Relaxed structures: Fm-3m Cu(100) on P6/mmm NdGa2(0001)

12 cells of Cu(100) on 5 of NdGa2(0001), with [001] along [1-100]; the film is strained by +2.7% and −1.2% in the plane and −0.8% along its normal. The learned potential PET-MAD placed the film on the substrate, for up to three pairs of terminations. DFT then relaxed up to 6 Å on each side of the interface, with the rest of the substrate held and the rest of the film rigid, and the same atoms of each slab alone.

The interface (Cu84Ga30Nd15), relaxed in r2SCAN+rVV10:
129
Lattice="0 7.33 0 -10.58 -3.665 0 0 0 38.4" pbc="T T F"
Nd -10.578 -3.664 7.495
Nd -8.462 0.001 7.495
Nd -4.23 0.001 7.495
Nd -6.346 3.666 7.495
Nd -2.114 3.666 7.495
Ga -8.46 -2.446 9.448
Ga -10.576 1.219 9.448
Ga -6.344 1.219 9.448
Ga -2.112 1.219 9.448
Ga -4.229 4.884 9.448
Ga -10.576 -1.225 9.474
Ga -6.344 -1.225 9.474
Ga -8.46 2.44 9.474
Ga -4.228 2.44 9.474
Ga -2.112 6.105 9.474
Nd -8.456 0 11.796
Nd -4.223 0 11.796
Nd -10.572 3.665 11.796
Nd -6.34 3.665 11.796
Nd -2.107 3.665 11.796
Ga -8.464 -2.443 14.014
Ga -6.348 -1.222 14.014
Ga -6.348 1.222 14.014
Ga -2.116 1.222 14.014
Ga -8.464 2.443 14.014
Ga -4.232 2.443 14.014
Ga 0 2.443 14.014
Ga -4.232 4.887 14.014
Ga 0 4.887 14.014
Ga -2.116 6.108 14.014
Nd -0.015 0.003 16.14
Nd -6.343 3.664 16.104
Nd -8.454 -0.002 16.2
Nd -4.244 0.005 16.194
Nd -2.094 3.661 16.161
Ga -8.459 -2.476 17.998
Ga -8.457 2.475 17.999
Ga -4.228 2.469 18.038
Ga -4.23 4.865 18.035
Ga -2.139 1.232 18.184
Ga -2.139 6.095 18.181
Ga -6.357 -1.276 18.347
Ga -10.543 -1.249 18.254
Ga -10.543 1.253 18.251
Ga -6.356 1.276 18.347
Cu -6.476 3.665 20.024
Cu -9.913 3.67 20.056
Cu -2.965 3.659 20.105
Cu -8.2 -1.772 20.305
Cu -2.921 0.003 20.278
Cu -8.202 1.774 20.307
Cu -4.708 1.796 20.324
Cu -4.703 5.534 20.324
Cu -9.98 0 20.351
Cu -6.447 0 20.444
Cu -1.153 1.835 20.358
Cu -1.155 5.495 20.356
Cu -9.959 -1.861 22.04
Cu -1.126 0 22.043
Cu -2.935 1.849 22.034
Cu -9.963 1.862 22.039
Cu -8.206 3.666 21.983
Cu -4.701 3.666 21.996
Cu -2.932 5.482 22.034
Cu -6.453 -1.876 22.052
Cu -8.232 0 22.123
Cu -4.654 0.001 22.11
Cu -6.458 1.877 22.053
Cu -1.202 3.665 22.064
Cu -8.212 -1.845 23.823
Cu -9.998 0 23.817
Cu -6.445 0.001 23.816
Cu -2.9 0.002 23.818
Cu -8.215 1.845 23.823
Cu -4.687 1.844 23.819
Cu -1.16 1.831 23.811
Cu -9.961 3.666 23.813
Cu -6.452 3.666 23.811
Cu -2.943 3.664 23.816
Cu -4.685 5.487 23.819
Cu -1.16 5.5 23.812
Cu -9.976 -1.832 25.578
Cu -6.45 -1.832 25.578
Cu -8.213 0.001 25.578
Cu -4.686 0.001 25.578
Cu -1.16 0.001 25.578
Cu -9.976 1.833 25.578
Cu -6.45 1.833 25.578
Cu -2.923 1.833 25.578
Cu -8.213 3.666 25.578
Cu -4.686 3.666 25.578
Cu -1.16 3.666 25.578
Cu -2.923 5.498 25.578
Cu -8.214 -1.831 27.317
Cu -9.977 0.002 27.317
Cu -6.451 0.002 27.317
Cu -2.924 0.002 27.317
Cu -8.214 1.834 27.317
Cu -4.688 1.834 27.317
Cu -1.161 1.834 27.317
Cu -9.977 3.667 27.317
Cu -6.451 3.667 27.317
Cu -2.924 3.667 27.317
Cu -4.688 5.499 27.317
Cu -1.161 5.499 27.317
Cu -9.979 -1.834 29.081
Cu -6.452 -1.834 29.081
Cu -8.216 -0.001 29.081
Cu -4.689 -0.001 29.081
Cu -1.163 -0.001 29.081
Cu -9.979 1.831 29.081
Cu -6.452 1.831 29.081
Cu -2.926 1.831 29.081
Cu -8.216 3.664 29.081
Cu -4.689 3.664 29.081
Cu -1.163 3.664 29.081
Cu -2.926 5.496 29.081
Cu -8.216 -1.834 30.784
Cu -9.98 -0.002 30.784
Cu -6.453 -0.002 30.784
Cu -2.926 -0.002 30.784
Cu -8.216 1.831 30.784
Cu -4.69 1.831 30.784
Cu -1.163 1.831 30.784
Cu -9.98 3.663 30.784
Cu -6.453 3.663 30.784
Cu -2.926 3.663 30.784
Cu -4.69 5.496 30.784
Cu -1.163 5.496 30.784

The strained slab of Fm-3m Cu(100) alone (Cu84), relaxed in r2SCAN+rVV10:
84
Lattice="0 7.33 0 -10.58 -3.665 0 0 0 24" pbc="T T F"
Cu -8.21 -1.832 6.732
Cu -9.973 0 6.732
Cu -6.446 0 6.732
Cu -2.92 0 6.731
Cu -8.209 1.832 6.732
Cu -4.684 1.833 6.732
Cu -1.156 1.833 6.731
Cu -9.972 3.665 6.731
Cu -6.447 3.665 6.732
Cu -2.92 3.665 6.731
Cu -4.684 5.498 6.732
Cu -1.157 5.498 6.731
Cu -9.973 -1.832 8.446
Cu -6.447 -1.833 8.446
Cu -8.21 0 8.447
Cu -4.683 0 8.447
Cu -1.157 0 8.446
Cu -9.973 1.833 8.446
Cu -6.447 1.833 8.447
Cu -2.92 1.833 8.446
Cu -8.21 3.665 8.446
Cu -4.683 3.665 8.446
Cu -1.157 3.665 8.446
Cu -2.92 5.498 8.446
Cu -8.21 -1.832 10.228
Cu -9.973 0 10.228
Cu -6.446 0 10.228
Cu -2.919 0.001 10.228
Cu -8.21 1.833 10.228
Cu -4.683 1.833 10.228
Cu -1.157 1.833 10.228
Cu -9.973 3.665 10.228
Cu -6.446 3.665 10.228
Cu -2.92 3.665 10.228
Cu -4.683 5.498 10.228
Cu -1.156 5.498 10.228
Cu -9.973 -1.832 12.001
Cu -6.446 -1.832 12.001
Cu -8.209 0 12.001
Cu -4.683 0 12.001
Cu -1.156 0 12.001
Cu -9.973 1.833 12.001
Cu -6.446 1.833 12.001
Cu -2.919 1.833 12.001
Cu -8.209 3.666 12.001
Cu -4.683 3.666 12.001
Cu -1.156 3.666 12.001
Cu -2.919 5.498 12.001
Cu -8.21 -1.831 13.74
Cu -9.974 0.001 13.74
Cu -6.447 0.001 13.74
Cu -2.92 0.001 13.74
Cu -8.21 1.834 13.74
Cu -4.684 1.834 13.74
Cu -1.157 1.834 13.74
Cu -9.974 3.667 13.74
Cu -6.447 3.667 13.74
Cu -2.92 3.667 13.74
Cu -4.684 5.499 13.74
Cu -1.157 5.499 13.74
Cu -9.975 -1.834 15.504
Cu -6.449 -1.834 15.504
Cu -8.212 -0.001 15.504
Cu -4.685 -0.001 15.504
Cu -1.159 -0.001 15.504
Cu -9.975 1.831 15.504
Cu -6.449 1.831 15.504
Cu -2.922 1.831 15.504
Cu -8.212 3.664 15.504
Cu -4.685 3.664 15.504
Cu -1.159 3.664 15.504
Cu -2.922 5.496 15.504
Cu -8.213 -1.834 17.207
Cu -9.976 -0.002 17.207
Cu -6.449 -0.002 17.207
Cu -2.922 -0.002 17.207
Cu -8.213 1.831 17.207
Cu -4.686 1.831 17.207
Cu -1.159 1.831 17.207
Cu -9.976 3.663 17.207
Cu -6.449 3.663 17.207
Cu -2.922 3.663 17.207
Cu -4.686 5.496 17.207
Cu -1.159 5.496 17.207

The interface (Cu84Ga30Nd15), relaxed in r2SCAN+rVV10:
129
Lattice="0 7.33 0 -10.58 -3.665 0 0 0 38.4" pbc="T T F"
Ga -8.461 -2.453 7.362
Ga -10.578 -1.232 7.361
Ga -6.346 -1.232 7.361
Ga -10.577 1.212 7.362
Ga -6.345 1.212 7.362
Ga -2.113 1.212 7.362
Ga -8.462 2.433 7.361
Ga -4.23 2.433 7.361
Ga -4.229 4.877 7.362
Ga -2.114 6.098 7.361
Nd -8.457 -0.002 9.31
Nd -4.225 -0.002 9.31
Nd -10.573 3.663 9.31
Nd -6.341 3.663 9.31
Nd -2.109 3.663 9.31
Ga -8.464 -2.443 11.537
Ga -6.348 -1.222 11.537
Ga -6.348 1.222 11.537
Ga -2.116 1.222 11.537
Ga -8.464 2.443 11.537
Ga -4.232 2.443 11.537
Ga 0 2.443 11.537
Ga -4.232 4.887 11.537
Ga 0 4.887 11.537
Ga -2.116 6.108 11.537
Nd -10.573 -3.662 13.626
Nd -8.466 -0.003 13.62
Nd -4.227 -0.005 13.621
Nd -6.349 3.67 13.63
Nd -2.125 3.666 13.624
Ga -6.352 1.23 15.691
Ga -2.122 1.232 15.73
Ga -0.004 4.896 15.704
Ga -8.468 -2.433 15.784
Ga -6.35 -1.217 15.818
Ga -0.003 2.445 15.847
Ga -4.235 4.896 15.775
Ga -2.117 6.108 15.838
Ga -8.468 2.437 15.888
Ga -4.237 2.438 15.894
Nd -8.449 0.005 17.903
Nd -4.253 0.004 17.903
Nd -0.047 0.009 17.89
Nd -6.357 3.669 17.889
Nd -2.079 3.673 17.89
Cu -6.366 0.08 20.24
Cu -8.108 -1.807 20.299
Cu -9.976 0.081 20.317
Cu -2.763 0.081 20.326
Cu -1.072 1.901 20.276
Cu -8.115 1.956 20.274
Cu -4.624 1.953 20.276
Cu -4.629 5.525 20.298
Cu -1.086 5.57 20.274
Cu -9.823 3.747 20.488
Cu -2.917 3.747 20.482
Cu -6.37 3.749 20.575
Cu -8.147 0.08 22.03
Cu -4.591 0.08 22.033
Cu -9.894 -1.721 22.086
Cu -6.367 -1.692 22.105
Cu -1.056 0.076 22.108
Cu -9.897 1.881 22.078
Cu -6.371 1.852 22.094
Cu -2.842 1.883 22.081
Cu -1.103 3.741 22.104
Cu -2.843 5.606 22.084
Cu -8.127 3.738 22.191
Cu -4.612 3.739 22.19
Cu -8.135 -1.734 23.872
Cu -9.902 0.079 23.86
Cu -6.369 0.081 23.861
Cu -2.836 0.08 23.861
Cu -8.137 1.887 23.872
Cu -4.604 1.888 23.872
Cu -1.079 1.91 23.867
Cu -9.898 3.742 23.875
Cu -6.37 3.743 23.885
Cu -2.841 3.744 23.875
Cu -4.601 5.597 23.873
Cu -1.079 5.574 23.866
Cu -9.896 -1.754 25.638
Cu -6.369 -1.754 25.638
Cu -8.133 0.078 25.638
Cu -4.606 0.078 25.638
Cu -1.079 0.078 25.638
Cu -9.896 1.911 25.638
Cu -6.369 1.911 25.638
Cu -2.843 1.911 25.638
Cu -8.133 3.743 25.638
Cu -4.606 3.743 25.638
Cu -1.079 3.743 25.638
Cu -2.843 5.576 25.638
Cu -8.134 -1.753 27.376
Cu -9.897 0.079 27.376
Cu -6.37 0.079 27.376
Cu -2.844 0.079 27.376
Cu -8.134 1.912 27.376
Cu -4.607 1.912 27.376
Cu -1.08 1.912 27.376
Cu -9.897 3.744 27.376
Cu -6.37 3.744 27.376
Cu -2.844 3.744 27.376
Cu -4.607 5.577 27.376
Cu -1.08 5.577 27.376
Cu -9.899 -1.756 29.141
Cu -6.372 -1.756 29.141
Cu -8.135 0.076 29.141
Cu -4.609 0.076 29.141
Cu -1.082 0.076 29.141
Cu -9.899 1.909 29.141
Cu -6.372 1.909 29.141
Cu -2.845 1.909 29.141
Cu -8.135 3.741 29.141
Cu -4.609 3.741 29.141
Cu -1.082 3.741 29.141
Cu -2.845 5.574 29.141
Cu -8.136 -1.757 30.844
Cu -9.899 0.076 30.844
Cu -6.372 0.076 30.844
Cu -2.846 0.076 30.844
Cu -8.136 1.908 30.844
Cu -4.609 1.908 30.844
Cu -1.082 1.908 30.844
Cu -9.899 3.741 30.844
Cu -6.372 3.741 30.844
Cu -2.846 3.741 30.844
Cu -4.609 5.573 30.844
Cu -1.082 5.573 30.844
